Relaxed structures from a DFT study of these cases:
- cleavage on the (111) plane of CoSi2 (Fm-3m); fluorite-type structure
- the (111) surface of CoSi2 (Fm-3m); fluorite-type structure, cut between atomic planes 1.53 Å apart, with Si outermost on both sides

They can include metastable forms, forms that only their symmetry keeps from distorting, and reference structures, such as a clean host or a free molecule. Many lattices were held, and may come from another functional. Learned potentials proposed many of the starting structures, and made any amorphous part.

A slab (5 Co and 10 Si atoms), relaxed in r2SCAN with the first 3 atoms held:
15
Lattice="3.7567 0 0 1.8783 3.2534 0 0 0 26.3" pbc="T T F"
Si 3.756 2.169 12.385
Co 1.878 3.253 13.152
Si 1.878 1.084 13.918
Si 3.751 0.019 6.368
Co 1.873 1.104 7.015
Si 3.751 2.188 7.787
Si 1.874 1.099 9.301
Co 3.752 2.184 10.09
Si 3.752 0.013 10.847
Si 1.882 3.24 15.456
Co 1.882 1.069 16.213
Si 3.76 2.154 17.002
Si 1.883 1.065 18.516
Co 3.761 2.148 19.288
Si 1.883 3.233 19.935
